Relaxed point defects in AgPbSc6 (P-6m2)

Each is one defect in a periodic cell, named by the atoms that it adds and removes. Nearby atoms may have rearranged, and its site needn't be the most stable one. Unless it was free, the lattice is the bulk crystal's, which may come from another functional.

One Sc vacancy (Ag6Pb6Sc35, net moment 13.9 μB), relaxed in r2SCAN:
47
Lattice="0 0 -10.4634 0 -10.9683 0 -9.4988 5.4841 0" pbc="T T T"
Sc -4.807 -6.307 -8.248
Sc -3.274 -3.652 -8.248
Sc -9.475 -3.637 -8.002
Sc -7.92 -0.944 -8.002
Sc -1.624 -0.95 -7.897
Sc -6.322 1.882 -7.897
Pb -3.176 -9.107 -7.849
Pb -0.034 -3.664 -7.849
Pb -6.364 -3.638 -7.796
Sc -1.562 -6.41 -7.569
Sc -4.715 -0.934 -7.626
Sc -7.881 4.55 -7.626
Sc -1.7 -9.904 -5.232
Ag -0.07 -7.272 -5.232
Sc -3.528 -7.233 -5.232
Sc -4.898 -4.484 -5.232
Sc -8.089 -4.389 -5.232
Sc -1.832 -4.297 -5.232
Sc -6.576 -1.768 -5.232
Ag -3.24 -1.757 -5.232
Sc -0.15 -1.772 -5.232
Sc -8.105 0.94 -5.232
Sc -4.873 1.016 -5.232
Ag -6.431 3.685 -5.232
Sc -1.562 -6.41 -2.895
Sc -4.715 -0.934 -2.837
Sc -7.881 4.55 -2.837
Pb -6.364 -3.638 -2.667
Pb -3.176 -9.107 -2.615
Pb -0.034 -3.664 -2.615
Sc -1.624 -0.95 -2.566
Sc -6.322 1.882 -2.566
Sc -9.475 -3.637 -2.462
Sc -7.92 -0.944 -2.462
Sc -4.807 -6.307 -2.216
Sc -3.274 -3.652 -2.216
Sc -2.841 -7.407 0
Sc -7.484 -4.813 0
Sc -1.338 -4.805 0
Sc -5.906 -2.08 0
Ag -9.382 -1.895 0
Ag -2.994 -1.702 0
Sc -7.756 0.831 0
Sc -4.59 0.808 0
Sc -1.431 0.818 0
Ag -6.355 3.444 0
Sc -9.328 3.571 0

One Ag vacancy (Ag5Pb6Sc36, net moment 21.9 μB), relaxed in r2SCAN:
47
Lattice="0 0 -10.4634 0 -10.9683 0 -9.4988 5.4841 0" pbc="T T T"
Pb -3.142 -9.126 -7.861
Pb 0 -3.684 -7.861
Pb -6.357 -3.642 -7.861
Sc 0 -9.119 -7.818
Sc -4.797 -6.412 -7.844
Sc -1.564 -6.409 -7.818
Sc -3.179 -3.608 -7.844
Sc -7.934 -0.925 -7.818
Sc -4.702 -0.927 -7.844
Sc -1.619 -0.949 -7.844
Sc -6.32 1.876 -7.844
Sc -7.88 4.535 -7.844
Sc -3.177 -7.33 -5.232
Ag 0 -7.312 -5.232
Sc -7.895 -4.57 -5.232
Sc -4.761 -4.563 -5.232
Sc -1.573 -4.552 -5.232
Sc -6.322 -1.846 -5.232
Ag -3.166 -1.828 -5.232
Sc 0 -1.842 -5.232
Sc -7.926 0.932 -5.232
Sc -4.737 0.921 -5.232
Sc -1.604 0.914 -5.232
Ag -6.333 3.656 -5.232
Pb -3.142 -9.126 -2.602
Sc 0 -9.119 -2.646
Sc -4.797 -6.412 -2.619
Sc -1.564 -6.409 -2.646
Pb 0 -3.684 -2.602
Pb -6.357 -3.642 -2.602
Sc -3.179 -3.608 -2.619
Sc -7.934 -0.925 -2.646
Sc -4.702 -0.927 -2.619
Sc -1.619 -0.949 -2.619
Sc -6.32 1.876 -2.619
Sc -7.88 4.535 -2.619
Sc -3.237 -7.322 0
Sc -7.872 -4.626 0
Sc -4.767 -4.56 0
Sc -1.61 -4.504 0
Sc -6.262 -1.837 0
Ag -3.166 -1.828 0
Sc 0 -1.848 0
Sc -4.732 0.924 0
Sc -1.626 0.858 0
Sc -7.889 0.98 0
Ag -6.333 3.656 0

One Pb vacancy (Ag6Pb5Sc36, net moment 19 μB), relaxed in r2SCAN:
47
Lattice="0 0 -10.4634 0 -10.9683 0 -9.4988 5.4841 0" pbc="T T T"
Sc -3.163 -7.326 -10.459
Sc -7.9 -4.561 -10.459
Sc -4.765 -4.561 -10.459
Sc -1.569 -4.566 -10.459
Sc -6.333 -1.846 -10.459
Sc -0.003 -1.842 -10.459
Sc -7.927 0.924 -10.459
Sc -4.738 0.924 -10.459
Sc -1.597 0.919 -10.459
Ag -6.333 -7.268 -10.442
Ag -9.46 -1.85 -10.442
Ag -3.205 -1.85 -10.442
Sc -0.001 -9.118 -7.848
Sc -4.768 -6.411 -7.848
Sc -1.517 -6.436 -7.848
Pb 0 -3.656 -7.848
Sc -3.165 -3.634 -7.848
Sc -1.649 -0.952 -7.848
Sc -7.936 -0.924 -7.848
Sc -4.729 -0.924 -7.848
Pb -3.166 1.828 -7.848
Sc -6.333 1.904 -7.848
Sc -7.897 4.558 -7.848
Ag -6.333 -7.268 -5.253
Ag -9.46 -1.85 -5.253
Ag -3.205 -1.85 -5.253
Sc -3.163 -7.326 -5.236
Sc -7.9 -4.561 -5.236
Sc -4.765 -4.561 -5.236
Sc -1.569 -4.566 -5.236
Sc -6.333 -1.846 -5.236
Sc -0.003 -1.842 -5.236
Sc -7.927 0.924 -5.236
Sc -4.738 0.924 -5.236
Sc -1.597 0.919 -5.236
Sc -7.885 -6.404 -2.616
Sc -4.78 -6.404 -2.616
Sc -1.525 -6.431 -2.616
Pb -6.333 -3.656 -2.616
Pb 0 -3.656 -2.616
Sc -9.489 -3.627 -2.616
Sc -3.176 -3.627 -2.616
Sc -7.936 -0.937 -2.616
Sc -4.729 -0.937 -2.616
Sc -1.641 -0.947 -2.616
Pb -3.166 1.828 -2.616
Sc -6.333 1.895 -2.616
